Relaxed structures from a DFT study of these cases:
- an O vacancy with added 2 H near the interface of amorphous HfO2 on amorphous InGa3Zn2O8
- an O vacancy near the interface of amorphous HfO2 on amorphous InGa3Zn2O8

They can include metastable forms and reference structures, such as a clean host or a free molecule. Learned potentials proposed many of the starting structures, and made any amorphous part.

A periodic cell (Ga30H2Hf40In10O159Zn20, charge +3, net moment 1 μB), relaxed in HSE06:
261
Lattice="11 0 0 0 11 0 0 0 25.96" pbc="T T T"
Ga 0.902 4.826 0.207
O 0.645 1.303 0.323
Ga 1.856 9.312 0.533
O 4.344 10.988 0.647
O 4.549 5.735 0.721
O 0.657 7.951 0.775
O 3.518 8.463 0.9
Zn 4.782 1.897 0.968
O 10.303 5.805 0.951
In 9.705 2.473 1.05
O 7.708 9.958 1.323
Zn 7.295 0.852 1.725
O 1.868 5.504 1.683
O 7.219 5.866 1.68
Zn 7.111 7.96 1.764
In 9.792 9.845 1.803
O 1.037 10.336 1.886
Ga 1.398 1.303 2.059
O 3.152 2.039 2.136
Zn 5.739 4.593 2.057
Ga 4.557 9.786 2.088
O 6.213 2.635 2.157
O 0.592 3.047 2.315
Ga 0.537 6.76 2.276
O 9.089 7.797 2.28
O 9.35 0.884 2.416
In 3.502 6.8 2.405
Ga 8.911 5.61 2.519
O 8.904 3.725 2.569
Zn 2.644 3.852 2.652
O 5.283 8.09 2.857
O 5.789 0.078 2.996
O 1.737 7.851 3.163
O 4.256 4.938 3.344
O 3.364 10.206 3.429
Zn 4.066 1.058 3.646
Zn 7.517 2.918 3.644
O 10.583 5.795 3.551
Ga 1.545 9.685 3.65
Ga 0.163 4.065 3.82
O 1.158 0.777 3.983
O 10.269 9.683 3.958
O 8.13 6.122 4.251
In 10.053 0.82 4.42
In 9.017 8.011 4.41
O 1.894 4.321 4.515
Ga 6.724 10.695 4.504
Ga 5.496 7.864 4.718
O 7.097 8.938 4.726
O 3.593 6.988 4.823
O 7.981 1.062 4.891
O 10.285 2.938 4.977
O 6.579 3.698 5.118
Ga 3.461 5.129 5.051
O 3.686 2.041 5.223
O 1.667 9.422 5.514
Ga 7.279 5.292 5.611
In 1.885 1.277 5.885
O 5.949 6.513 5.881
O 5.86 0.341 6.004
Ga 2.814 8.139 6.018
Zn 5.056 2.957 6.108
O 9.821 7.87 6.31
O 4.581 8.822 6.33
O 10.731 0.326 6.451
Zn 0.007 9.358 6.49
Ga 7.443 1.275 6.715
Ga 10.464 3.336 6.742
O 3.666 4.731 6.888
O 10.99 5.064 7.043
Ga 4.655 10.52 7.074
O 8.263 5.201 7.207
O 2.946 0.131 7.338
O 1.035 2.539 7.295
Ga 9.705 6.369 7.296
O 9.057 2.345 7.5
O 6.299 2.48 7.549
Zn 1.801 5.42 7.482
O 2.099 7.413 7.542
Zn 5.6 7.454 7.488
O 8.194 10.845 7.749
Ga 9.884 0.644 8.075
O 0.356 9.791 8.524
O 7.098 8.014 8.559
In 7.702 3.672 8.719
O 5.491 10.683 8.717
Ga 4.258 4.811 8.844
Ga 2.093 10.438 8.815
Zn 1.871 2.628 8.94
O 4.529 6.82 8.995
O 10.123 6.899 9.024
Ga 7.173 9.787 8.971
Zn 5.325 1.708 9.132
O 3.81 2.994 9.141
Ga 2.77 7.473 9.321
O 6.08 4.827 9.396
O 2.438 5.529 9.457
O 3.342 9.302 9.545
Ga 10.761 8.514 9.728
O 9.914 0.922 9.914
O 1.924 0.821 9.974
O 7.159 2.087 10.069
O 9.291 4.008 10.056
In 6.393 6.786 10.181
Ga 9.673 5.738 10.375
Ga 8.212 0.637 10.618
O 1.306 7.89 10.557
O 1.255 3.27 10.678
O 6.283 9.234 10.742
Ga 4.573 10.156 10.715
O 9.402 9.136 10.784
O 4.744 1.017 11.004
Zn 0.433 0.39 11.131
Ga 1.897 5.024 11.209
O 8.245 6.538 11.204
In 3.051 2.204 11.355
H 6.772 9.481 11.542
O 3.552 4.237 11.64
O 0.057 5.464 11.553
Zn 6.228 2.264 11.757
In 10.35 3.238 11.756
O 5.401 6.619 11.993
Ga 8.9 7.984 12.104
O 0.624 9.882 12.329
O 7.461 0.77 12.363
O 4.196 9.485 12.385
Ga 1.184 8.144 12.483
O 10.649 1.41 12.642
Ga 4.878 5.008 12.597
O 2.046 6.441 12.788
O 2.486 1.157 13.019
O 5.959 3.575 13.058
Zn 5.47 8.205 13.121
O 7.503 8.67 13.123
O 1.11 3.715 13.294
O 10.317 7.506 13.268
O 9.492 4.305 13.461
Zn 2.996 10.358 13.547
Zn 10.341 10.636 13.514
Hf 0.223 5.441 13.727
H 7.851 9.23 13.843
O 1.936 8.547 14.24
Hf 7.025 0.726 14.32
Hf 1.213 2.009 14.319
O 4.253 5.18 14.378
Hf 3.105 6.902 14.746
O 8.744 10.616 14.652
O 4.918 7.837 14.923
O 5.294 1.733 14.988
Zn 9.571 7.529 15.105
O 0.405 0.072 15.234
Hf 5.458 3.778 15.172
O 10.451 2.465 15.298
O 1.601 5.656 15.256
O 6.045 10.326 15.327
O 7.976 2.053 15.41
Hf 8.95 3.971 15.463
O 7.082 4.854 15.496
O 10.135 5.682 15.537
O 3.033 10.603 15.473
O 2.442 2.637 15.717
Hf 9.634 0.85 16.116
O 8.034 7.915 16.105
Hf 1.45 9.494 16.212
Hf 4.576 0.434 16.458
Hf 6.138 8.571 16.456
O 2.582 7.62 16.631
O 10.863 7.992 16.611
Hf 0.752 6.07 17.069
O 5.295 3.835 17.152
O 0.261 3.955 17.159
O 8.565 4.261 17.474
O 4.728 9.611 17.549
O 10.05 10.319 17.493
Hf 2.026 3.072 17.569
O 5.475 7.012 17.563
O 6.07 1.026 17.743
Hf 6.867 5.436 17.799
O 9.478 1.777 17.9
Hf 9.044 8.47 17.892
O 2.152 9.998 17.941
O 3.586 1.663 17.954
O 2.35 5.04 18.025
O 7.333 9.511 18.054
Hf 3.607 8.016 18.456
O 1.06 1.569 18.564
O 8.204 6.747 18.66
Hf 10.069 3.591 18.795
Hf 5.367 2.695 18.888
O 10.771 5.734 18.868
O 1.657 7.538 19.078
Hf 10.262 0.409 19.224
Hf 2.755 0.348 19.437
O 6.185 4.61 19.442
Hf 6.625 10.965 19.427
O 10.118 8.353 19.593
O 3.859 6.436 19.738
O 7.053 2.027 19.872
Hf 1.803 5.647 19.976
O 4.75 0.883 20.07
O 0.901 3.799 20.098
O 8.863 4.451 20.137
O 3.5 9.394 20.051
O 0.873 10.671 20.239
O 8.553 10.741 20.153
O 9.975 2.059 20.436
O 4.215 3.391 20.424
Hf 9.46 6.397 20.423
Hf 0.888 8.695 20.64
O 2.421 1.564 21.117
O 6.282 9.752 21.06
Hf 4.749 5.271 21.214
Hf 7.676 3.278 21.335
O 0.401 6.688 21.311
O 8.131 7.637 21.333
Hf 0.634 2.318 21.515
O 2.674 5.528 21.782
Hf 4.458 9.001 21.886
Hf 8.242 9.572 21.882
Hf 4.259 1.972 22.038
O 6.639 4.874 21.991
O 5.358 7.142 22.029
O 10.369 9.407 22.006
O 2.346 8.364 22.102
O 9.115 5.557 22.37
O 6.263 2.135 22.503
O 4.236 10.924 22.522
O 4.271 3.946 22.904
Hf 7.287 6.631 22.932
O 8.716 2.803 22.985
O 0.501 3.499 23.087
Hf 1.683 6.718 23.122
O 0.497 0.935 23.2
O 7.35 8.644 23.535
O 8.786 10.724 23.535
Hf 10.784 10.148 23.814
Hf 9.666 4.394 23.916
O 3.209 1.691 24.023
O 0.394 8.174 23.992
O 4.331 8.897 24.012
Hf 7.13 2.173 24.413
O 3.172 6.342 24.405
O 0.357 5.765 24.522
O 5.86 5.933 24.471
O 6.113 0.275 24.643
Hf 1.3 2.193 24.643
Hf 3.963 10.835 24.555
O 8.608 6.402 24.654
Hf 4.18 4.468 24.791
O 1.946 10.251 24.933
O 8.102 3.842 25.157
Hf 7.558 9.965 25.165
O 5.457 2.99 25.396
Hf 10.242 7.333 25.416
Hf 4.713 7.437 25.353
O 10.724 3.476 25.512
O 2.368 3.816 25.472
O 9.683 9.386 25.555
Zn 7.267 5.441 25.795
O 8.214 1.224 25.883
O 6.362 8.367 25.938

A periodic cell (Ga30H2Hf40In10O159Zn20, charge +2), relaxed in HSE06:
261
Lattice="11 0 0 0 11 0 0 0 25.96" pbc="T T T"
O 6.377 8.366 -0.001
Ga 0.908 4.904 0.186
O 0.654 1.439 0.445
Ga 1.889 9.364 0.544
O 4.457 10.944 0.635
O 4.594 5.746 0.743
O 0.626 8.054 0.81
Zn 4.904 1.855 0.943
O 3.521 8.459 0.899
In 9.711 2.43 1.007
O 10.342 5.856 0.954
O 7.763 9.953 1.333
O 1.924 5.613 1.622
O 7.289 5.848 1.721
Zn 7.357 0.83 1.772
Zn 7.195 7.955 1.773
In 9.846 9.835 1.837
O 1.088 10.389 1.888
Ga 1.48 1.346 2.143
O 3.268 1.979 2.062
Zn 5.817 4.558 2.059
Ga 4.633 9.778 2.089
O 6.303 2.611 2.158
Zn 2.783 3.867 2.274
Ga 0.583 6.818 2.277
O 9.155 7.793 2.318
In 3.565 6.819 2.424
O 9.423 0.88 2.454
O 8.986 3.689 2.484
Ga 9.017 5.556 2.536
O 0.932 3.18 2.551
O 5.389 8.111 2.802
O 5.868 0.058 3.032
O 1.788 7.871 3.206
O 4.219 4.792 3.279
O 3.415 10.188 3.404
Zn 4.148 1.041 3.63
Zn 7.677 2.883 3.628
O 10.713 5.793 3.553
Ga 1.561 9.712 3.647
O 1.226 0.768 4.008
Ga 0.452 4.168 4.043
O 10.396 9.644 3.959
O 8.299 6.021 4.286
In 10.154 0.801 4.481
In 9.172 7.93 4.463
Ga 6.831 10.66 4.525
O 3.812 6.954 4.664
Ga 5.661 7.853 4.655
O 7.249 8.906 4.682
O 8.101 0.992 4.932
O 10.374 2.986 4.981
O 6.791 3.56 5.146
O 1.898 4.732 5.144
Ga 3.723 5.065 5.061
O 3.74 2.002 5.185
O 1.802 9.474 5.514
Ga 7.406 5.189 5.638
O 6.104 6.466 5.745
Ga 2.975 8.139 5.795
In 2.031 1.099 5.934
O 5.953 0.282 6.027
Zn 5.214 2.798 6.107
O 4.737 8.745 6.293
O 9.913 7.793 6.391
O 10.838 0.194 6.495
Zn 0.188 9.217 6.609
O 4.35 4.488 6.695
Ga 7.539 1.197 6.758
Ga 10.502 3.295 6.778
Zn 1.695 5.353 7.042
O 1.102 2.466 7.185
O 2.303 7.256 7.238
Ga 4.857 10.384 7.164
O 10.815 5.017 7.276
O 3.174 0.071 7.391
O 8.149 5.247 7.351
Zn 5.847 7.301 7.406
O 9.103 2.297 7.508
Ga 9.607 6.395 7.522
O 6.396 2.329 7.659
O 8.284 10.736 7.72
Ga 9.933 0.603 8.052
O 0.759 9.438 8.518
Ga 4.366 4.503 8.617
O 7.209 7.873 8.598
Zn 1.965 2.746 8.803
In 7.732 3.557 8.836
O 2.496 4.872 8.787
O 4.638 6.599 8.808
O 5.721 10.493 8.809
Ga 3.054 7.448 8.921
Ga 2.273 10.441 8.866
Ga 7.409 9.646 8.97
O 3.948 2.714 9.185
O 10.076 7.09 9.231
Zn 5.476 1.474 9.251
O 6.057 4.635 9.489
O 3.469 9.196 9.525
O 10.074 0.774 9.801
Ga 0.416 8.229 9.847
O 1.919 0.796 9.962
O 9.15 4.239 10.175
In 6.255 6.622 10.201
O 1.797 7.008 10.154
O 7.364 1.89 10.251
O 1.127 3.269 10.502
Ga 1.766 5.093 10.577
Ga 9.585 5.949 10.605
O 8.382 9.884 10.592
Ga 4.655 9.916 10.86
O 6.064 8.676 11.014
Ga 8.615 0.731 11.112
O 4.68 0.811 11.069
Zn 0.451 0.303 11.193
In 2.983 2.168 11.238
O 8.135 6.809 11.282
O 0.53 9.24 11.398
O 3.246 4.33 11.492
O 0.119 5.524 11.523
In 10.335 3.314 11.674
Zn 6.174 2.031 11.802
Ga 7.799 8.636 11.798
O 10.031 1.347 12.241
O 5.648 6.237 12.227
O 4.026 9.361 12.499
O 7.25 0.587 12.617
Ga 4.514 4.864 12.633
O 2.009 1.012 12.778
Ga 0.979 8.211 12.846
O 5.567 3.372 12.968
O 2.02 6.645 13.024
H 9.743 9.782 12.971
Zn 7.506 5.909 13.155
Zn 5.412 8.113 13.151
O 0.738 3.581 13.312
O 9.225 4.65 13.3
O 10.395 7.435 13.396
H 9.286 10.156 13.429
O 7.474 8.103 13.5
Zn 3.012 10.454 13.598
Hf 0.243 5.523 13.709
Hf 0.94 1.863 14.323
O 4.152 5.129 14.448
O 1.804 8.77 14.395
Hf 6.744 0.773 14.513
Hf 3.049 6.922 14.821
Zn 9.096 7.652 14.781
O 7.086 5.132 14.967
O 4.856 7.804 14.988
O 10.08 2.414 15.127
Hf 5.574 3.731 15.118
O 4.957 1.771 15.158
O 7.421 2.555 15.156
O 0.206 0.089 15.269
O 1.567 5.618 15.315
O 5.59 10.338 15.339
O 8.208 10.765 15.331
Hf 8.841 4.084 15.374
O 2.775 10.841 15.434
O 10.076 5.755 15.482
O 2.086 2.584 15.685
Hf 9.565 0.791 16.203
O 7.933 7.761 16.284
Hf 1.258 9.599 16.274
Hf 6.118 8.693 16.432
Hf 4.289 0.426 16.581
O 2.484 7.724 16.682
O 10.76 8.047 16.66
Hf 0.553 6.13 16.981
O 0.043 3.972 17.113
O 5.485 4.021 17.104
O 8.384 4.406 17.365
Hf 1.837 3.13 17.524
O 5.394 7.167 17.6
O 10.21 10.363 17.599
O 5.944 1.136 17.724
O 4.778 9.685 17.719
O 9.316 1.811 17.945
Hf 6.781 5.652 17.897
Hf 9.049 8.511 17.891
O 2.275 10.257 17.865
O 3.478 1.891 18.008
O 2.191 5.066 18.013
O 7.386 9.666 17.996
Hf 3.556 8.113 18.456
O 0.928 1.694 18.648
Hf 5.312 2.827 18.826
Hf 9.895 3.672 18.759
O 10.674 5.818 18.844
O 8.141 6.885 18.79
O 1.595 7.67 19.118
Hf 10.163 0.5 19.307
Hf 6.53 0.035 19.36
Hf 2.674 0.476 19.491
O 6.023 4.814 19.473
O 10.069 8.429 19.647
O 3.774 6.518 19.726
O 6.958 2.144 19.851
Hf 1.724 5.743 19.932
O 4.667 0.948 20.067
O 0.729 3.931 20.147
O 8.697 4.56 20.071
O 3.357 9.491 20.099
O 8.446 10.842 20.191
O 0.81 10.76 20.265
O 4.204 3.441 20.439
Hf 9.425 6.47 20.442
O 9.839 2.182 20.493
Hf 0.862 8.775 20.671
O 6.207 9.782 21.01
O 2.35 1.69 21.184
Hf 4.707 5.335 21.189
O 0.363 6.769 21.333
Hf 7.673 3.308 21.354
O 8.104 7.684 21.389
Hf 0.559 2.452 21.528
O 2.617 5.563 21.747
Hf 4.407 9.058 21.878
Hf 8.154 9.627 21.879
Hf 4.243 2.04 22.026
O 6.607 4.906 21.996
O 5.317 7.188 22.038
O 10.299 9.481 22.017
O 2.322 8.415 22.146
O 9.085 5.547 22.363
O 6.259 2.179 22.513
O 4.208 10.981 22.527
O 4.243 3.998 22.907
Hf 7.248 6.653 22.939
O 8.723 2.831 23.012
O 0.515 3.563 23.143
Hf 1.68 6.754 23.109
O 0.434 1.005 23.263
O 7.287 8.687 23.544
O 8.72 10.777 23.536
Hf 10.716 10.203 23.805
Hf 9.655 4.442 23.939
O 0.394 8.239 24.003
O 4.319 8.943 24.025
O 3.214 1.754 24.059
Hf 7.152 2.19 24.407
O 3.174 6.361 24.408
O 0.353 5.825 24.52
O 5.86 5.954 24.487
O 6.121 0.32 24.632
Hf 3.974 10.886 24.559
Hf 1.309 2.219 24.68
O 8.614 6.445 24.654
Hf 4.197 4.492 24.794
O 1.962 10.361 24.98
O 8.102 3.876 25.169
Hf 7.54 9.981 25.178
O 5.484 3.018 25.394
Hf 10.246 7.391 25.418
Hf 4.71 7.474 25.353
O 10.735 3.532 25.537
O 2.389 3.85 25.546
O 9.658 9.425 25.535
Zn 7.278 5.484 25.818
O 8.228 1.231 25.893

A periodic cell (Ga30H2Hf40In10O159Zn20, charge +1, net moment 1 μB), relaxed in HSE06:
261
Lattice="11 0 0 0 11 0 0 0 25.96" pbc="T T T"
O 6.287 8.411 -0.002
Ga 0.857 4.847 0.189
O 0.637 1.344 0.37
Ga 1.826 9.352 0.547
O 4.524 5.753 0.72
O 4.32 10.988 0.657
O 0.516 8.08 0.831
O 10.285 5.841 0.945
O 3.464 8.462 0.902
Zn 4.787 1.894 0.973
In 9.745 2.435 1.076
O 7.726 9.964 1.299
Zn 7.303 0.846 1.698
O 1.847 5.516 1.658
O 7.201 5.853 1.696
Zn 7.098 7.965 1.759
In 9.809 9.806 1.802
O 1.072 10.376 1.923
Ga 1.432 1.301 2.105
O 6.239 2.61 2.144
Zn 5.74 4.569 2.075
Ga 4.535 9.771 2.081
O 3.181 2.034 2.162
Ga 0.538 6.779 2.258
O 9.042 7.786 2.308
O 9.376 0.85 2.436
O 0.623 3.042 2.364
In 3.498 6.764 2.436
O 8.919 3.716 2.536
Ga 8.921 5.601 2.506
Zn 2.652 3.85 2.678
O 5.256 8.074 2.843
O 5.81 0.046 2.99
O 1.759 7.847 3.133
O 4.266 4.903 3.355
O 10.62 5.797 3.538
O 3.381 10.174 3.456
Zn 7.579 2.86 3.614
Zn 4.093 1.022 3.672
Ga 1.555 9.658 3.693
Ga 0.209 4.078 3.863
O 10.343 9.628 3.941
O 1.22 0.76 4.037
O 8.209 6.051 4.263
In 10.134 0.789 4.439
In 9.079 7.955 4.446
Ga 6.789 10.646 4.468
O 1.939 4.277 4.558
Ga 5.501 7.851 4.686
O 7.133 8.879 4.675
O 8.078 0.957 4.911
O 3.545 6.897 4.856
O 10.312 2.945 4.996
O 6.676 3.539 5.128
Ga 3.512 5.048 5.142
O 3.753 1.956 5.264
Ga 7.276 5.185 5.538
O 1.696 9.31 5.552
O 5.944 6.415 5.709
O 5.958 0.245 6
In 1.969 1.226 5.966
Ga 2.842 8.036 6.087
Zn 5.126 2.888 6.188
O 4.65 8.698 6.326
O 10.872 0.274 6.449
O 9.774 7.895 6.397
Zn 0.087 9.279 6.611
Ga 7.537 1.145 6.738
Ga 10.51 3.382 6.757
O 4.105 4.511 6.828
Ga 4.824 10.378 7.107
O 10.681 5.138 7.175
O 8.056 5.183 7.234
O 1.068 2.547 7.322
O 3.118 0.019 7.352
Zn 5.724 7.245 7.39
O 9.124 2.306 7.477
Ga 9.28 6.552 7.529
O 6.397 2.317 7.619
O 2.167 7.389 7.666
O 8.365 10.78 7.791
Ga 10.026 0.658 8.042
Zn 1.082 5.832 8.181
O 7.447 7.636 8.24
O 0.568 9.734 8.562
In 7.777 3.624 8.68
O 5.817 10.398 8.658
Ga 4.283 4.645 8.751
Ga 7.537 9.412 8.818
Ga 2.307 10.326 8.847
O 4.639 6.659 8.89
Zn 1.873 2.583 8.992
O 10.355 6.886 9.106
Zn 5.563 1.552 9.207
O 3.871 2.843 9.163
Ga 2.941 7.381 9.408
O 6.077 4.604 9.515
O 2.484 5.448 9.568
O 3.556 9.165 9.556
O 10.252 0.98 9.816
Ga 10.888 8.656 9.907
O 2.121 0.732 9.967
O 9.106 9.215 10.037
O 9.225 4.124 10.105
In 6.412 6.593 10.125
O 7.398 2.034 10.155
Ga 9.745 5.808 10.515
O 6.603 8.867 10.5
O 1.445 7.815 10.586
Ga 4.977 9.878 10.601
O 1.358 3.138 10.767
O 4.965 0.74 10.856
Ga 8.759 1.015 10.882
O 8.276 6.683 11.107
Zn 0.682 0.374 11.156
In 3.359 2.041 11.229
Ga 2.004 4.839 11.402
Ga 8.203 8.511 11.501
O 0.101 5.305 11.642
O 3.702 4.058 11.716
Zn 7.164 2.983 11.832
O 0.147 9.584 11.845
In 10.407 3.194 11.853
O 5.362 6.647 11.922
H 8.613 10.807 11.852
H 5.962 0.88 11.97
O 4.64 9.421 12.343
Ga 1.153 8.018 12.473
O 6.699 1.127 12.63
Ga 4.922 5.05 12.581
O 10.911 1.287 12.722
O 2.169 6.302 12.808
O 2.74 0.927 12.872
O 6.341 4.002 13.12
Zn 5.839 8.145 13.173
O 7.784 8.508 13.233
O 1.296 3.662 13.349
O 10.6 7.353 13.329
Zn 10.241 10.459 13.378
Zn 3.447 10.2 13.535
O 9.703 4.144 13.749
Hf 0.269 5.464 13.833
O 2.118 8.597 14.011
Hf 1.458 1.857 14.105
O 4.337 5.241 14.384
Hf 7.067 0.829 14.531
Zn 9.006 7.568 14.513
Hf 3.194 6.937 14.699
O 8.806 10.806 14.658
O 4.982 7.907 14.913
O 5.459 2.052 15.049
O 0.45 10.836 15.005
Hf 5.707 4.04 15.188
O 1.658 5.699 15.348
O 8.291 2.223 15.407
O 3.202 10.522 15.421
O 5.908 10.549 15.448
O 10.076 5.952 15.55
O 2.824 2.295 15.587
O 0.211 2.272 15.698
O 7.299 5.107 15.662
Hf 9.115 4.13 15.786
Hf 9.849 0.877 16.081
O 7.972 7.993 16.08
Hf 1.521 9.492 16.12
Hf 4.337 0.899 16.316
Hf 6.113 8.772 16.502
O 2.699 7.725 16.581
O 10.96 8.117 16.684
O 10.909 4.157 17.058
Hf 0.657 6.216 17.064
Hf 1.7 3.001 17.171
O 5.367 4.032 17.15
O 10.045 10.405 17.463
O 5.452 7.141 17.582
O 5.847 1.191 17.673
O 8.423 4.271 17.715
Hf 9.104 8.513 17.743
O 2.097 10.271 17.798
O 9.444 1.842 17.87
Hf 6.832 5.572 17.892
O 4.846 9.687 17.926
O 7.417 9.662 17.938
O 3.404 1.934 17.979
O 2.131 4.841 17.998
Hf 3.639 8.044 18.455
O 0.922 1.808 18.568
O 8.219 6.861 18.657
Hf 5.223 2.83 18.867
Hf 10.013 3.651 18.909
O 10.728 5.778 18.903
O 1.629 7.526 18.965
Hf 10.038 0.444 19.228
Hf 6.372 10.944 19.257
Hf 2.606 0.509 19.378
O 6.101 4.71 19.53
O 10.116 8.449 19.532
O 3.802 6.43 19.685
O 6.868 2.07 19.828
Hf 1.741 5.625 19.922
O 4.568 0.931 20.025
O 3.176 9.431 20.067
O 8.339 10.804 20.109
O 0.732 10.786 20.163
O 0.685 3.914 20.322
O 8.821 4.542 20.26
Hf 9.445 6.516 20.44
O 9.818 2.09 20.45
O 4.139 3.451 20.472
Hf 0.931 8.774 20.526
O 6.109 9.761 20.954
O 2.301 1.634 21.149
Hf 4.698 5.327 21.238
Hf 7.544 3.298 21.28
O 0.392 6.803 21.259
O 8.03 7.699 21.299
Hf 0.494 2.315 21.546
O 2.616 5.591 21.752
Hf 8.095 9.636 21.806
Hf 4.33 9.057 21.871
O 10.26 9.466 21.931
Hf 4.164 2.019 22.03
O 6.6 4.925 22.036
O 5.262 7.201 22.012
O 2.265 8.438 22.144
O 6.18 2.171 22.509
O 9.122 5.739 22.454
O 4.175 10.971 22.522
O 8.657 2.856 22.917
O 4.205 3.993 22.924
Hf 7.232 6.697 22.942
O 0.437 3.493 23.132
Hf 1.617 6.766 23.087
O 0.41 0.946 23.237
O 7.213 8.717 23.489
O 8.674 10.765 23.481
Hf 10.657 10.154 23.738
Hf 9.627 4.407 23.872
O 3.154 1.722 24.028
O 0.321 8.207 23.968
O 4.28 8.938 24.001
Hf 7.089 2.22 24.395
O 3.098 6.38 24.406
O 0.303 5.798 24.514
O 5.79 5.987 24.463
Hf 3.92 10.87 24.561
O 6.072 0.325 24.666
Hf 1.253 2.2 24.66
O 8.489 6.565 24.719
Hf 4.129 4.505 24.808
O 1.935 10.289 24.955
O 8.021 3.933 25.061
Hf 7.5 9.977 25.141
Hf 4.64 7.476 25.345
O 5.415 3.023 25.403
Hf 10.189 7.362 25.399
O 10.659 3.505 25.52
O 2.318 3.833 25.468
O 9.606 9.419 25.493
Zn 7.199 5.495 25.794
O 8.203 1.295 25.87
